Relaxed structures from a DFT study of the aqueous cleavage of the Si-As bond of SiH2(OH)-AsH2 (a cluster model of arsenic-doped silicon) by OH⁻; 3 further explicit waters

They can include metastable forms and fragments. Learned potentials proposed many of the starting structures.

The reactants' complex (1 As, 12 H, 5 O and 1 Si atoms, charge -1, singlet), relaxed in B3LYP-D4 in a continuum of water:
19
pbc="F F F"
O -0.107 -0.469 -0.064
Si -0.058 -1.937 0.594
As 0.681 -2.034 2.871
O -2.158 0.514 -1.384
O -0.279 1.841 -3.01
O 0.029 1.647 1.556
O 1.775 0.498 -1.624
H -2.62 1.105 -0.771
H -1.397 -2.607 0.603
H 0.867 -2.862 -0.134
H -0.227 -0.893 3.325
H 1.87 -1.108 2.627
H -1.41 0.11 -0.842
H -1.019 1.449 -2.494
H 0.516 1.443 -2.59
H -0.023 0.844 0.962
H 0.155 1.272 2.441
H 1.095 0.101 -0.995
H 2.311 1.086 -1.072

The products' complex (1 As, 12 H, 5 O and 1 Si atoms, charge -1, singlet), relaxed in B3LYP-D4 in a continuum of water:
19
pbc="F F F"
O -0.731 -0.339 1.945
Si -0.956 -1.737 1.061
As -0.348 2.704 -0.371
O -0.315 -1.709 -0.404
O 1.833 0.701 1.69
O -1.612 -0.465 -2.331
O 2.076 -0.704 -0.63
H 1.158 -1.137 -0.563
H -2.442 -1.888 1.05
H -0.395 -2.866 1.872
H -0.772 3.712 -1.434
H -1.692 1.987 -0.39
H -1.124 -0.942 -1.589
H 1.639 1.614 1.421
H 0.18 0.043 1.925
H 0.274 1.76 -1.391
H -1.5 0.473 -2.116
H 2.019 0.227 0.838
H 2.709 -1.435 -0.581

An intermediate (1 As, 12 H, 5 O and 1 Si atoms, charge -1, singlet), relaxed in B3LYP-D4 in a continuum of water:
19
pbc="F F F"
O -0.9 1.357 -0.094
Si -1.311 0.2 1.171
As -1.884 -1.416 3.223
O -0.478 -1.058 0.386
O 1.708 1.93 -0.322
O 2.326 0.453 -2.533
O 0.027 -1.166 -2.346
H -1.185 1.103 -0.985
H -0.656 1.051 2.2
H -2.787 0.282 0.987
H -2.315 -2.686 2.479
H -0.493 -1.986 3.528
H -0.162 -1.145 -1.381
H 0.729 1.758 -0.225
H -0.541 -1.903 0.858
H 2.168 1.016 -1.733
H 3.126 -0.055 -2.33
H 1.789 2.888 -0.441
H 0.841 -0.624 -2.443

An intermediate (1 As, 12 H, 5 O and 1 Si atoms, charge -1, singlet), relaxed in B3LYP-D4 in a continuum of water:
19
pbc="F F F"
O -2.71 -0.692 -0.667
Si -2.819 -0.441 0.954
As 1.141 -1.037 1.452
O -2.098 -1.614 1.862
O 2.968 0.874 -0.699
O -0.236 -0.599 -1.696
O 0.991 1.792 -2.355
H -1.095 -1.577 1.871
H -2.216 0.874 1.293
H -4.258 -0.482 1.284
H 2.184 -1.96 2.086
H 1.364 0.066 2.489
H 0.555 2.562 -1.959
H 2.478 0.276 -0.068
H 3.42 1.514 -0.126
H -1.808 -0.616 -1.088
H 0.304 -0.797 -0.903
H 1.736 1.573 -1.74
H 0.101 0.282 -1.989
